Relaxed structures from a DFT study of the reaction O-H* + MoCl5 → O-MoCl4* + HCl (first ligand exchange) on hydroxylated α-Al2O3(0001), with 15.3 bridging OH per nm²

They can include metastable forms and reference structures, such as a clean host or a free molecule. Learned potentials proposed many of the starting structures, and made any amorphous part.

A slab (Al49Cl4H20MoO84, net moment 1 μB), relaxed in r2SCAN+rVV10 with the first 35 atoms held:
158
Lattice="12.5758 0 0 -6.2879 10.891 0 0 0 25" pbc="T T F"
Al 0.001 0 6
Al 8.085 1.556 6
Al 3.594 3.112 6
Al -0.897 4.668 6
Al 7.187 6.224 6
Al 2.696 7.78 6
Al -1.796 9.335 6
O 11.002 0.59 6.137
O 1.299 1.069 6.137
O 3.871 1.453 6.137
O 6.511 2.146 6.137
O 9.383 2.625 6.137
O -0.621 3.009 6.137
O 2.019 3.702 6.137
O 4.892 4.181 6.137
O 7.464 4.565 6.137
O -2.472 5.258 6.137
O 0.401 5.737 6.137
O 2.972 6.121 6.137
O 5.612 6.814 6.137
O -4.091 7.293 6.137
O -1.519 7.677 6.137
O 1.121 8.369 6.137
O 3.994 8.848 6.137
O 6.565 9.233 6.137
O -3.37 9.925 6.137
O -0.498 10.404 6.137
O 2.074 10.789 6.137
Al 5.391 1.038 7.002
Al 0.899 2.594 7.002
Al 8.984 4.149 7.002
Al 4.492 5.705 7.002
Al 0.001 7.261 7.002
Al -4.491 8.817 7.002
Al 3.594 10.373 7.002
Al 2.695 0.516 7.283
Al 10.779 2.072 7.282
Al 6.293 3.63 7.281
Al 1.797 5.188 7.278
Al -2.697 6.743 7.277
Al 5.391 8.3 7.284
Al 0.901 9.856 7.279
O 4.278 0.07 8.28
O 6.79 0.56 8.278
O 9.6 0.931 8.277
O -0.212 1.622 8.282
O 2.297 2.126 8.295
O 5.112 2.494 8.286
O 7.869 3.173 8.28
O 10.379 3.667 8.271
O 0.623 4.046 8.292
O 3.378 4.724 8.287
O 5.885 5.217 8.287
O 8.696 5.597 8.274
O -1.122 6.291 8.265
O 1.401 6.782 8.274
O 4.204 7.149 8.279
O 6.972 7.844 8.275
O -3.091 8.341 8.272
O -0.286 8.715 8.276
O 2.478 9.4 8.275
O 4.994 9.894 8.276
O -4.773 10.271 8.277
Al 3.607 3.109 9.142
Al -0.917 4.667 9.136
Al 8.092 1.55 9.157
Al 7.189 6.222 9.152
Al 2.696 7.786 9.152
Al -1.803 9.339 9.152
Al -6.285 10.887 9.161
Al 5.406 1.028 9.616
Al 0.891 2.586 9.621
Al 8.971 4.141 9.615
Al 4.501 5.705 9.616
Al -0.014 7.29 9.588
Al -4.493 8.814 9.611
Al 3.597 10.368 9.618
O 3.865 1.666 10.45
O 0.161 5.648 10.413
O 8.314 7.18 10.45
O 8.364 0.113 10.462
O 11.192 0.476 10.466
O 1.12 0.967 10.472
O 6.699 2.037 10.468
O 9.201 2.514 10.466
O -0.626 3.234 10.456
O 2.23 3.622 10.535
O 4.678 4.084 10.532
O 7.459 4.785 10.463
O -2.298 5.137 10.461
O 2.968 6.297 10.462
O 5.809 6.704 10.451
O -1.522 7.899 10.455
O 1.318 8.233 10.461
O 3.812 8.726 10.45
O 6.571 9.462 10.458
O -3.181 9.808 10.461
O -0.671 10.288 10.466
Al 1.678 5.232 11.25
Al 2.693 0.488 11.4
Al 10.782 2.062 11.399
Al 6.312 3.644 11.423
Al -2.69 6.738 11.389
Al 5.412 8.301 11.404
Al 0.927 9.827 11.394
Al 12.553 0.01 11.746
Al 8.065 1.569 11.731
Al 3.615 3.038 11.702
Al -0.946 4.671 11.716
Al 7.192 6.253 11.719
Al 2.743 7.768 11.739
Al -1.799 9.342 11.721
O 0.652 4.239 12.5
O 1.66 6.566 12.549
O 6.942 0.424 12.608
O 9.606 1.098 12.567
O -0.42 1.541 12.624
O 2.459 1.992 12.597
O 5.145 2.655 12.55
O 7.663 3.095 12.627
O -2.037 3.548 12.619
O 6.019 5.157 12.574
O 8.721 5.758 12.559
O -1.31 6.201 12.608
H -0.586 6.848 12.631
O 4.277 7.371 12.583
O 6.806 7.778 12.594
O -2.937 8.219 12.592
H 7.556 8.393 12.632
O -0.258 8.844 12.564
O 2.283 9.282 12.614
O 5.121 9.777 12.582
O -4.762 10.436 12.572
O -2.21 10.859 12.614
H 4.84 0.568 12.659
H 0.336 2.149 12.662
H 8.412 3.711 12.685
H 4.587 6.464 12.715
H 3.046 9.882 12.68
O 3.323 4.435 13.318
H 0.731 4.433 13.439
H 5.34 9.42 13.447
H 7.304 0.166 13.459
H 9.781 1.309 13.484
H 2.763 1.739 13.477
H 5.354 2.647 13.486
H -1.673 3.281 13.467
H 6.223 4.957 13.494
H 8.87 5.975 13.479
H 1.736 6.487 13.505
H -2.612 7.963 13.458
H -0.093 9.089 13.475
H -4.596 10.634 13.494
Mo 3.308 4.429 15.019
Cl 3.808 2.205 15.571
Cl 1.118 3.894 15.632
Cl 2.765 6.602 15.62
Cl 5.464 4.903 15.748

A slab (Al49Cl4H20MoO84, net moment 1 μB), relaxed in r2SCAN+rVV10 with the first 35 atoms held:
158
Lattice="12.5758 0 0 -6.2879 10.891 0 0 0 25" pbc="T T F"
Al 0.001 0 6
Al 8.085 1.556 6
Al 3.594 3.112 6
Al -0.897 4.668 6
Al 7.187 6.224 6
Al 2.696 7.78 6
Al -1.796 9.335 6
O 11.002 0.59 6.137
O 1.299 1.069 6.137
O 3.871 1.453 6.137
O 6.511 2.146 6.137
O 9.383 2.625 6.137
O -0.621 3.009 6.137
O 2.019 3.702 6.137
O 4.892 4.181 6.137
O 7.464 4.565 6.137
O -2.472 5.258 6.137
O 0.401 5.737 6.137
O 2.972 6.121 6.137
O 5.612 6.814 6.137
O -4.091 7.293 6.137
O -1.519 7.677 6.137
O 1.121 8.369 6.137
O 3.994 8.848 6.137
O 6.565 9.233 6.137
O -3.37 9.925 6.137
O -0.498 10.404 6.137
O 2.074 10.788 6.137
Al 5.39 1.038 7.002
Al 0.899 2.594 7.002
Al 8.984 4.149 7.002
Al 4.492 5.705 7.002
Al 0.001 7.261 7.002
Al -4.49 8.817 7.002
Al 3.594 10.373 7.002
Al 2.694 0.523 7.282
Al 10.78 2.073 7.278
Al 6.287 3.631 7.28
Al 1.8 5.187 7.282
Al -2.695 6.742 7.278
Al 5.39 8.299 7.282
Al 0.901 9.855 7.282
O 4.267 0.068 8.286
O 6.786 0.56 8.276
O 9.596 0.932 8.276
O -0.213 1.623 8.279
O 2.3 2.118 8.278
O 5.107 2.49 8.279
O 7.868 3.175 8.28
O 10.384 3.663 8.265
O 0.619 4.045 8.274
O 3.379 4.735 8.281
O 5.893 5.225 8.275
O 8.699 5.602 8.277
O -1.119 6.294 8.292
O 1.398 6.784 8.276
O 4.209 7.157 8.277
O 6.975 7.847 8.28
O -3.089 8.344 8.283
O -0.292 8.706 8.289
O 2.477 9.401 8.276
O 4.994 9.897 8.275
O -4.768 10.27 8.287
Al -0.889 4.65 9.141
Al -1.799 9.345 9.145
Al -0.001 0.005 9.156
Al 8.085 1.546 9.156
Al 3.596 3.116 9.16
Al 7.181 6.22 9.15
Al 2.698 7.78 9.152
Al 5.39 1.055 9.616
Al 0.907 2.594 9.618
Al 8.966 4.122 9.593
Al 4.492 5.709 9.618
Al 0.006 7.261 9.614
Al -4.5 8.831 9.613
Al 3.594 10.379 9.612
O -2.278 5.098 10.419
O -0.673 10.296 10.443
O 8.361 0.122 10.459
O 11.188 0.486 10.462
O 1.118 0.966 10.469
O 3.868 1.687 10.461
O 6.699 2.043 10.468
O 9.199 2.514 10.461
O -0.613 3.232 10.465
O 2.208 3.597 10.471
O 4.717 4.084 10.473
O 7.479 4.804 10.467
O 0.216 5.63 10.459
O 2.97 6.349 10.461
O 5.807 6.708 10.457
O 8.323 7.208 10.461
O -1.564 7.914 10.508
O 1.304 8.26 10.459
O 3.804 8.746 10.457
O 6.56 9.466 10.458
O -3.193 9.793 10.529
Al -2.675 6.637 11.245
Al 2.691 0.541 11.412
Al 10.783 2.08 11.394
Al 6.305 3.65 11.407
Al 1.807 5.191 11.402
Al 5.376 8.309 11.381
Al 0.924 9.857 11.396
Al 12.551 0.029 11.73
Al 8.064 1.576 11.732
Al 3.582 3.143 11.738
Al -0.897 4.69 11.724
Al 7.176 6.281 11.735
Al 2.674 7.799 11.728
Al -1.759 9.422 11.709
O 8.757 5.958 12.537
O -1.353 6.263 12.528
O -0.267 8.882 12.532
O 4.099 0.034 12.572
O 6.928 0.448 12.587
H 4.834 0.667 12.642
O 9.611 1.115 12.56
O -0.428 1.556 12.621
O 2.446 2.015 12.612
O 5.129 2.678 12.573
O 7.679 3.107 12.624
O -2.066 3.595 12.59
O 0.621 4.23 12.581
O 3.172 4.665 12.627
O 6.079 5.138 12.617
O 1.531 6.68 12.59
H -0.607 6.883 12.587
O 4.214 7.322 12.557
O 6.737 7.805 12.577
O 2.277 9.322 12.618
O 5.124 9.796 12.599
O -4.773 10.445 12.589
H 0.325 2.168 12.662
H 8.464 3.677 12.651
H 3.911 5.295 12.663
H 7.403 8.5 12.667
H 3.034 9.93 12.659
O -2.843 8.504 13.253
H 7.196 0.185 13.471
H 9.796 1.281 13.484
H 2.756 1.743 13.482
H 5.287 2.878 13.496
H -1.757 3.348 13.464
H 0.798 4.438 13.498
H 6.418 4.891 13.481
H 9.054 5.938 13.452
H 1.83 6.448 13.471
H 4.41 7.533 13.47
H -0.118 8.996 13.476
H 5.463 9.539 13.462
H -4.652 10.719 13.506
Mo -2.947 8.573 14.955
Cl -3.318 10.815 15.55
Cl -2.659 6.357 15.618
Cl 7.419 8.282 15.589
Cl -0.769 8.925 15.713

A slab (Al49Cl4H20MoO84, net moment 1 μB), relaxed in r2SCAN+rVV10 with the first 35 atoms held:
158
Lattice="12.5758 0 0 -6.2879 10.891 0 0 0 25" pbc="T T F"
Al 0.001 0 6
Al 8.085 1.556 6
Al 3.594 3.112 6
Al -0.897 4.668 6
Al 7.187 6.224 6
Al 2.696 7.78 6
Al -1.796 9.335 6
O 11.002 0.59 6.137
O 1.299 1.069 6.137
O 3.871 1.453 6.137
O 6.511 2.146 6.137
O 9.383 2.625 6.137
O -0.621 3.009 6.137
O 2.019 3.702 6.137
O 4.892 4.181 6.137
O 7.464 4.565 6.137
O -2.472 5.258 6.137
O 0.401 5.737 6.137
O 2.972 6.121 6.137
O 5.612 6.814 6.137
O -4.091 7.293 6.137
O -1.519 7.677 6.137
O 1.121 8.369 6.137
O 3.994 8.848 6.137
O 6.565 9.233 6.137
O -3.37 9.925 6.137
O -0.498 10.404 6.137
O 2.074 10.788 6.137
Al 5.39 1.038 7.002
Al 0.899 2.594 7.002
Al 8.984 4.149 7.002
Al 4.492 5.705 7.002
Al 0.001 7.261 7.002
Al -4.49 8.817 7.002
Al 3.594 10.373 7.002
Al 2.695 0.516 7.284
Al 10.779 2.072 7.282
Al 6.293 3.63 7.282
Al 1.797 5.188 7.278
Al -2.697 6.743 7.277
Al 5.391 8.3 7.285
Al 0.901 9.856 7.279
O 4.278 0.07 8.28
O 6.79 0.559 8.278
O 9.6 0.931 8.278
O -0.211 1.622 8.282
O 2.297 2.126 8.295
O 5.112 2.494 8.286
O 7.869 3.174 8.28
O 10.379 3.667 8.271
O 0.623 4.046 8.293
O 3.378 4.724 8.287
O 5.885 5.217 8.287
O 8.696 5.597 8.274
O -1.122 6.291 8.265
O 1.401 6.781 8.275
O 4.204 7.149 8.279
O 6.972 7.844 8.276
O -3.091 8.341 8.272
O -0.286 8.715 8.276
O 2.478 9.4 8.275
O 4.994 9.893 8.277
O -4.773 10.272 8.277
Al 3.607 3.109 9.142
Al -0.917 4.667 9.136
Al 8.092 1.551 9.158
Al 7.19 6.222 9.152
Al 2.695 7.786 9.153
Al -1.802 9.339 9.152
Al -6.285 10.887 9.162
Al 5.406 1.028 9.617
Al 0.891 2.587 9.621
Al 8.971 4.141 9.615
Al 4.502 5.706 9.616
Al -0.013 7.29 9.589
Al -4.492 8.814 9.612
Al 3.598 10.368 9.618
O 3.864 1.665 10.449
O 0.161 5.647 10.413
O 8.313 7.18 10.45
O 8.364 0.113 10.462
O 11.192 0.476 10.467
O 1.121 0.968 10.474
O 6.7 2.037 10.467
O 9.202 2.514 10.466
O -0.626 3.234 10.457
O 2.23 3.621 10.537
O 4.679 4.084 10.531
O 7.459 4.786 10.463
O -2.299 5.137 10.461
O 2.968 6.297 10.462
O 5.809 6.703 10.453
O -1.522 7.9 10.455
O 1.318 8.234 10.459
O 3.812 8.726 10.452
O 6.572 9.462 10.46
O -3.182 9.808 10.462
O -0.671 10.288 10.466
Al 1.678 5.233 11.25
Al 2.693 0.488 11.401
Al 10.782 2.062 11.4
Al 6.312 3.644 11.423
Al -2.69 6.737 11.388
Al 5.411 8.301 11.406
Al 0.927 9.827 11.393
Al 12.553 0.01 11.747
Al 8.065 1.569 11.731
Al 3.616 3.039 11.701
Al -0.946 4.671 11.717
Al 7.192 6.253 11.72
Al 2.743 7.767 11.74
Al -1.799 9.341 11.721
O 5.147 2.657 12.544
O 0.651 4.238 12.502
O 1.655 6.567 12.542
O 6.941 0.425 12.606
O 9.605 1.098 12.568
O -0.421 1.54 12.626
O 2.465 1.994 12.605
O 7.664 3.094 12.627
O -2.038 3.548 12.62
O 6.02 5.156 12.576
O 8.721 5.758 12.559
O -1.311 6.203 12.606
H -0.586 6.849 12.626
O 4.275 7.371 12.587
O 6.806 7.778 12.594
O -2.937 8.219 12.592
H 7.555 8.393 12.633
O -0.258 8.843 12.564
O 2.281 9.282 12.614
O 5.121 9.776 12.583
O -4.761 10.439 12.574
O -2.208 10.859 12.614
H 4.844 0.565 12.654
H 0.335 2.148 12.667
H 8.413 3.71 12.685
H 4.585 6.464 12.718
H 3.044 9.882 12.682
O 3.325 4.446 13.313
H 0.732 4.419 13.444
H 5.335 9.42 13.449
H 7.298 0.169 13.46
H 9.781 1.307 13.485
H 2.782 1.733 13.478
H 5.345 2.634 13.482
H -1.675 3.282 13.469
H 6.225 4.959 13.496
H 8.87 5.974 13.48
H 1.711 6.489 13.5
H -2.613 7.963 13.459
H -0.092 9.086 13.476
H -4.599 10.64 13.497
Mo 3.301 4.427 15.014
Cl 4.006 2.254 15.548
Cl 1.175 3.672 15.613
Cl 2.541 6.537 15.63
Cl 5.39 5.108 15.761
